Relaxed structures: P63mc GaN(11-20) on Fm-3m HfO2(110)

2 cells of GaN(11-20) on 3 of HfO2(110), with [0001] along [001]; the film is strained by −2.8% and −3.1% in the plane and +2.2% along its normal. The learned potential PET-MAD placed the film on the substrate, for up to three pairs of terminations. DFT then relaxed up to 6 Å on each side of the interface, with the rest of the substrate held and the rest of the film rigid, and the same atoms of each slab alone.

The interface (48 Ga, 33 Hf, 48 N and 66 O atoms), relaxed in r2SCAN+rVV10:
195
Lattice="0 5.0379 0 -10.6871 0 0 0 0 51.2" pbc="T T F"
O -8.905 1.212 6.565
O -5.343 1.212 6.565
O -1.781 1.212 6.565
O -8.905 3.824 6.562
O -5.343 3.824 6.562
O -1.781 3.824 6.562
Hf -7.124 5.034 6.82
Hf -3.561 5.034 6.82
Hf 0.001 5.034 6.82
Hf -8.904 2.517 8.217
Hf -5.342 2.517 8.217
Hf -1.779 2.517 8.217
O -10.686 1.262 8.39
O -7.124 1.262 8.39
O -3.561 1.262 8.39
O -10.685 3.763 8.389
O -7.123 3.763 8.389
O -3.56 3.763 8.389
Hf -7.126 0 10.241
Hf -3.563 0 10.241
Hf -0.001 0 10.241
O -8.905 1.262 10.17
O -5.343 1.262 10.17
O -1.78 1.262 10.17
O -8.905 3.783 10.169
O -5.343 3.783 10.169
O -1.781 3.783 10.169
O -7.125 1.26 11.955
O -3.562 1.26 11.955
O 0 1.26 11.955
Hf -8.906 2.519 11.955
Hf -5.343 2.519 11.955
Hf -1.781 2.519 11.955
O -7.125 3.779 11.955
O -3.562 3.779 11.955
O 0 3.779 11.955
Hf -7.125 0 13.736
Hf -3.562 0 13.736
Hf 0 0 13.736
O -8.906 1.26 13.736
O -5.343 1.26 13.736
O -1.781 1.26 13.736
O -8.906 3.779 13.736
O -5.343 3.779 13.736
O -1.781 3.779 13.736
O -7.125 1.26 15.518
O -3.562 1.26 15.518
O 0 1.26 15.518
Hf -8.906 2.519 15.518
Hf -5.343 2.519 15.518
Hf -1.781 2.519 15.518
O -7.125 3.779 15.518
O -3.562 3.779 15.518
O 0 3.779 15.518
Hf -7.125 0 17.299
Hf -3.562 0 17.299
Hf 0 0 17.299
O -8.906 1.26 17.299
O -5.343 1.26 17.299
O -1.781 1.26 17.299
O -8.906 3.779 17.299
O -5.343 3.779 17.299
O -1.781 3.779 17.299
O -7.125 1.26 19.08
O -3.562 1.26 19.08
O 0 1.26 19.08
Hf -8.906 2.519 19.08
Hf -5.343 2.519 19.08
Hf -1.781 2.519 19.08
O -7.125 3.779 19.08
O -3.562 3.779 19.08
O 0 3.779 19.08
O -5.323 1.197 20.83
Hf -0.013 5.004 20.777
O -1.931 1.006 20.936
O -8.847 1.27 20.879
O -9.002 3.767 20.883
Hf -7.151 5.036 20.941
Hf -3.711 5.02 20.894
O -1.311 3.407 20.962
O -5.512 3.705 20.96
O -3.391 3.525 22.233
O -0.002 0.988 22.532
Hf -8.913 2.371 22.645
O -6.965 1.332 22.702
Hf -1.781 2.251 22.683
Hf -5.28 2.679 22.779
O -7.449 3.863 22.786
O -3.695 1.196 22.909
O -0.03 3.413 23.255
O -5.286 4.271 23.921
O -8.951 1.174 24.242
Hf -7.113 0.075 24.482
O -1.572 1.015 24.46
Hf -10.487 4.915 24.5
Hf -3.669 0.421 24.784
O -2.97 3.628 24.904
O -5.517 1.453 25.078
O -8.721 3.929 25.132
N -0.695 4.078 26.556
N -6.206 4.159 26.645
N -2.866 1.401 26.723
N -7.968 1.498 26.741
Ga -2.534 3.287 26.651
Ga -7.964 3.357 26.763
Ga -6.189 1.008 26.915
Ga -1.132 0.803 26.993
Ga -5.325 3.513 28.234
Ga -8.852 0.91 28.282
N -0.027 1.543 28.316
Ga -10.634 3.463 28.264
N -8.846 4.036 28.348
N -3.451 4.011 28.257
Ga -3.571 0.896 28.417
N -5.314 1.602 28.449
Ga -2.65 3.436 29.933
N -0.825 4.042 29.913
N -6.158 4.069 29.931
Ga -6.233 0.946 29.999
Ga -0.839 0.924 29.988
N -8.052 1.532 29.958
N -2.654 1.516 29.979
Ga -7.984 3.45 29.953
Ga -8.867 0.932 31.583
Ga -3.528 0.929 31.591
N -10.683 1.538 31.584
N -5.342 1.539 31.592
Ga -10.665 3.458 31.563
Ga -5.324 3.459 31.561
N -3.497 4.048 31.56
N -8.846 4.052 31.577
Ga -6.193 0.935 33.199
Ga -0.85 0.935 33.199
N -8.014 1.532 33.199
N -2.67 1.532 33.199
Ga -7.996 3.454 33.198
Ga -2.653 3.454 33.198
N -6.175 4.051 33.198
N -0.831 4.051 33.198
Ga -8.865 0.935 34.825
Ga -3.522 0.935 34.825
N -10.685 1.532 34.825
N -5.342 1.532 34.825
Ga -10.668 3.454 34.824
Ga -5.325 3.454 34.824
N -8.846 4.051 34.824
N -3.503 4.051 34.824
N -6.175 4.051 36.45
N -0.831 4.051 36.45
Ga -6.193 0.935 36.451
Ga -0.85 0.935 36.451
N -8.014 1.532 36.451
N -2.67 1.532 36.451
Ga -7.996 3.454 36.45
Ga -2.653 3.454 36.45
Ga -8.865 0.935 38.077
Ga -3.522 0.935 38.077
N -10.685 1.532 38.077
N -5.342 1.532 38.077
Ga -10.668 3.454 38.076
Ga -5.325 3.454 38.076
N -8.846 4.051 38.076
N -3.503 4.051 38.076
Ga -6.193 0.935 39.703
Ga -0.85 0.935 39.703
N -8.014 1.532 39.703
N -2.67 1.532 39.703
Ga -7.996 3.454 39.703
Ga -2.653 3.454 39.703
N -6.175 4.051 39.702
N -0.831 4.051 39.702
Ga -8.871 0.926 41.307
Ga -3.528 0.926 41.307
N -5.351 1.523 41.333
N -0.007 1.523 41.333
Ga -10.661 3.445 41.306
Ga -5.317 3.445 41.306
N -8.838 4.042 41.333
N -3.495 4.042 41.333
N -8.018 1.531 42.946
N -2.675 1.531 42.946
N -6.17 4.05 42.946
N -0.827 4.05 42.946
Ga -6.209 0.931 42.987
Ga -0.866 0.931 42.987
Ga -7.979 3.449 42.987
Ga -2.635 3.449 42.987
Ga -9.036 0.801 44.379
Ga -3.693 0.801 44.379
Ga -10.494 3.319 44.378
Ga -5.151 3.319 44.378
N -5.384 1.52 44.615
N -0.041 1.52 44.615
N -8.804 4.04 44.615
N -3.461 4.04 44.615

The strained slab of P63mc GaN(11-20) alone (48 Ga and 48 N atoms), relaxed in r2SCAN+rVV10:
96
Lattice="0 5.0379 0 -10.6871 0 0 0 0 32" pbc="T T F"
N -8.076 1.515 7.027
N -2.733 1.515 7.027
N -6.164 4.034 7.027
N -0.82 4.034 7.027
Ga -6.382 0.799 7.245
Ga -1.039 0.799 7.245
Ga -7.858 3.318 7.244
Ga -2.514 3.318 7.244
Ga -8.905 0.923 8.65
Ga -3.561 0.923 8.65
Ga -10.68 3.442 8.65
Ga -5.336 3.442 8.65
N -5.369 1.525 8.693
N -0.026 1.525 8.693
N -8.871 4.044 8.692
N -3.528 4.044 8.692
Ga -6.227 0.917 10.328
Ga -0.883 0.917 10.328
N -8.049 1.516 10.309
N -2.706 1.516 10.309
Ga -8.014 3.436 10.328
Ga -2.67 3.436 10.328
N -6.191 4.035 10.308
N -0.848 4.035 10.308
Ga -8.892 0.922 11.934
Ga -3.548 0.922 11.934
N -5.368 1.522 11.938
N -0.024 1.522 11.938
Ga -5.349 3.441 11.933
Ga -0.005 3.441 11.933
N -8.873 4.041 11.938
N -3.53 4.041 11.938
Ga -6.219 0.923 13.558
Ga -0.876 0.923 13.558
N -8.04 1.52 13.558
N -2.696 1.52 13.558
Ga -8.023 3.442 13.557
Ga -2.679 3.442 13.557
N -6.201 4.04 13.557
N -0.857 4.04 13.557
Ga -8.891 0.923 15.184
Ga -3.548 0.923 15.184
N -5.368 1.52 15.184
N -0.025 1.52 15.184
Ga -5.351 3.442 15.183
Ga -0.007 3.442 15.183
N -8.873 4.04 15.183
N -3.529 4.04 15.183
Ga -6.219 0.923 16.81
Ga -0.876 0.923 16.81
N -8.04 1.52 16.81
N -2.696 1.52 16.81
Ga -8.023 3.442 16.809
Ga -2.679 3.442 16.809
N -6.201 4.04 16.809
N -0.857 4.04 16.809
Ga -8.891 0.923 18.436
Ga -3.548 0.923 18.436
N -5.368 1.52 18.436
N -0.025 1.52 18.436
Ga -5.351 3.442 18.436
Ga -0.007 3.442 18.436
N -8.873 4.04 18.436
N -3.529 4.04 18.436
Ga -6.219 0.923 20.063
Ga -0.876 0.923 20.063
N -8.04 1.52 20.063
N -2.696 1.52 20.063
Ga -8.023 3.442 20.062
Ga -2.679 3.442 20.062
N -6.201 4.04 20.062
N -0.857 4.04 20.062
Ga -8.898 0.914 21.666
Ga -3.554 0.914 21.666
N -5.377 1.511 21.692
N -0.033 1.511 21.692
Ga -5.343 3.433 21.666
Ga 0 3.433 21.666
N -8.865 4.03 21.692
N -3.521 4.03 21.692
Ga -6.235 0.919 23.346
Ga -0.892 0.919 23.346
N -8.044 1.519 23.305
N -2.701 1.519 23.305
Ga -8.005 3.437 23.346
Ga -2.661 3.437 23.346
N -6.197 4.038 23.305
N -0.853 4.038 23.305
Ga -9.063 0.789 24.738
Ga -3.719 0.789 24.738
Ga -10.521 3.307 24.737
Ga -5.177 3.307 24.737
N -5.411 1.508 24.974
N -0.067 1.508 24.974
N -8.83 4.028 24.975
N -3.487 4.028 24.975
